Relaxed surfaces of Sm2Co2Si2B (C2/m)

Miller indices refer to the conventional cell with roughly a = 10.7 Å, b = 4.0 Å, c = 7.0 Å, beta = 131.2°. A slab's termination, or an adsorbate's site, needn't be the most stable one. Unless it was free, the lattice is the bulk crystal's, which may come from another functional.

A (001) slab (3 B, 6 Co, 6 Si and 6 Sm atoms), relaxed in r2SCAN:
21
Lattice="4.0048 0 0 2.0024 5.353 0 0 0 29.3377" pbc="T T F"
Sm 4.005 1.626 7.772
Si 2.002 3.914 7.951
Co 4.005 4.38 8.923
B 2.002 0.832 9.324
Co 2.002 2.606 9.809
Si 4.005 3.124 10.827
Sm 4.005 0.112 10.975
Sm 2.002 2.363 13.042
Si 4.005 4.719 13.226
Co 2.002 5.221 14.212
B 4.005 1.659 14.669
Co 4.005 3.45 15.125
Si 2.002 3.951 16.112
Sm 2.002 0.954 16.296
Sm 4.005 3.206 18.363
Si 4.005 0.194 18.51
Co 2.002 0.711 19.529
B 2.002 2.486 20.014
Co 2.002 4.291 20.415
Si 4.005 4.757 21.387
Sm 4.005 1.691 21.565
